Relaxed surfaces of Cu2MgGeTe4 (I-42m)

Miller indices refer to the conventional cell with roughly a = 6.2 Å, c = 12.1 Å. A slab's termination, or an adsorbate's site, needn't be the most stable one. Unless it was free, the lattice is the bulk crystal's, which may come from another functional.

A (001) slab (6 Cu, 3 Ge, 3 Mg and 12 Te atoms), relaxed in r2SCAN:
24
Lattice="6.1679 0 0 0 6.1679 0 0 0 32.2665" pbc="T T F"
Cu 0 3.084 8.405
Te 1.811 1.499 8.493
Te 4.357 4.669 8.493
Mg 0 0 10.083
Ge 3.084 3.084 10.174
Te 4.575 1.62 11.783
Te 1.593 4.548 11.783
Cu 3.084 0 13.117
Cu 0 3.084 13.161
Te 1.472 1.462 14.505
Te 4.696 4.706 14.505
Ge 0 0 16.133
Mg 3.084 3.084 16.133
Te 4.696 1.462 17.762
Te 1.472 4.706 17.762
Cu 3.084 0 19.15
Cu 0 3.084 19.106
Te 1.593 1.62 20.483
Te 4.575 4.548 20.483
Ge 3.084 3.084 22.092
Mg 0 0 22.184
Te 4.357 1.499 23.774
Te 1.811 4.669 23.774
Cu 0 3.084 23.861

A (001) slab (6 Cu, 3 Ge, 3 Mg and 12 Te atoms), relaxed in r2SCAN with the first 12 atoms held:
24
Lattice="6.1679 0 0 0 6.1679 0 0 0 30.9037" pbc="T T F"
Te 4.701 1.467 11.779
Te 1.467 4.701 11.779
Cu 3.084 0 13.142
Cu 0 3.084 13.142
Te 1.617 1.617 14.505
Te 4.551 4.551 14.505
Mg 0 0 16.133
Ge 3.084 3.084 16.133
Te 4.551 1.617 17.762
Te 1.617 4.551 17.762
Cu 3.084 0 19.124
Cu 0 3.084 19.124
Cu 3.084 0 7.46
Cu 0 3.084 7.46
Te 1.615 1.615 8.367
Te 4.553 4.553 8.367
Ge 0 0 10.055
Mg 3.084 3.084 10.246
Te 1.465 1.465 20.464
Te 4.703 4.703 20.464
Ge 0 0 22.14
Mg 3.084 3.084 22.172
Te 4.735 1.433 23.716
Te 1.433 4.735 23.716

A (112) slab (6 Cu, 3 Ge, 3 Mg and 12 Te atoms), relaxed in r2SCAN with the first 8 atoms held:
24
Lattice="7.4032 0 0 0 8.7228 0 0 0 22.3277" pbc="T T F"
Mg 2.264 0 10.684
Cu 5.966 2.181 10.684
Ge 2.264 4.361 10.684
Cu 5.966 6.542 10.684
Te 7.13 4.361 11.401
Te 7.005 0 11.573
Te 3.58 2.287 11.643
Te 3.58 6.436 11.643
Ge 5.128 0 6.7
Te 2.678 0 7.873
Cu 1.386 2.122 7.863
Cu 1.386 6.6 7.863
Te 6.318 2.001 8.091
Te 2.522 4.361 8.066
Te 6.318 6.721 8.091
Mg 5.208 4.361 8.93
Ge 7.051 0 14.227
Cu 3.371 2.169 14.237
Cu 3.371 6.553 14.237
Mg 7 4.361 14.308
Te 4.535 0 15.01
Te 4.346 4.361 15.102
Te 0.956 2.048 15.199
Te 0.956 6.674 15.199

A (110) slab (6 Cu, 3 Ge, 3 Mg and 12 Te atoms), relaxed in r2SCAN with the first 8 atoms held:
24
Lattice="7.4032 0 0 -2.2645 7.0484 0 0 0 25.33" pbc="T T F"
Te 6.087 0.959 11.521
Cu 3.702 0 11.628
Cu -1.132 3.524 11.628
Te 1.254 4.483 11.734
Mg 0 0 13.809
Te 2.663 0.889 13.809
Ge 2.569 3.524 13.809
Te 5.107 4.241 13.809
Te 1.201 4.522 6.9
Te 6.163 0.904 7.331
Cu -0.743 3.321 7.845
Cu 1.75 6.74 7.845
Mg 2.364 3.674 9.215
Ge 7.395 0.006 9.418
Te 2.507 0.825 9.505
Te 5.12 4.409 9.505
Te 1.262 4.478 15.892
Cu 3.749 0.037 16.009
Cu 6.25 3.468 16.009
Te 6.169 0.9 16.14
Mg 3.104 3.134 17.517
Te 2.632 0.548 18.27
Te 5.422 4.375 18.27
Ge -2.241 7.031 18.374

A (101) slab (12 Cu, 6 Ge, 6 Mg and 24 Te atoms), relaxed in r2SCAN with the first 22 atoms held:
48
Lattice="7.4032 0 0 -2.2645 11.2146 0 0 0 30.7669" pbc="T T F"
Te 1.316 4.403 11.951
Te 3.885 10.01 11.951
Mg 4.834 1.177 12.642
Mg 0 6.785 12.642
Te 2.171 0.619 13.334
Te 4.74 6.226 13.334
Cu 1.132 2.874 14.013
Cu 3.702 8.481 14.013
Te 6.15 2.353 14.826
Te 1.316 7.961 14.826
Ge 4.834 4.57 15.383
Ge 0 10.177 15.383
Te 2.296 4.119 15.941
Te 4.866 9.726 15.941
Cu 5.966 0.659 16.754
Cu 1.132 6.266 16.754
Te 6.15 5.58 17.433
Te 1.316 11.187 17.433
Mg 2.264 2.355 18.125
Mg 4.834 7.962 18.125
Te 7.005 1.796 18.816
Te 2.171 7.403 18.816
Te -0.01 5.077 7.783
Te 2.426 10.341 7.783
Cu 3.898 1.17 9.046
Te 1.392 1.321 9.116
Te 3.713 6.619 9.126
Cu -1.219 6.828 9.109
Mg 6.341 0.344 9.538
Ge 0.141 3.572 9.766
Ge 2.478 8.766 9.892
Te 4.977 2.934 10.473
Te -0.085 8.57 10.508
Cu -1.126 10.859 11.149
Cu 3.656 5.185 11.219
Cu 6.097 4.097 19.557
Cu 1.282 9.737 19.603
Te 3.639 3.542 20.193
Te -1.284 9.179 20.3
Ge 2.174 5.606 20.882
Ge 7.066 0.32 20.983
Mg 3.365 8.612 21.254
Te -0.24 5.098 21.635
Cu 5.639 7.073 21.62
Te 2.258 11.052 21.628
Cu 2.794 1.738 21.669
Te 3.503 6.523 22.94
Te 0.817 1.187 23.033
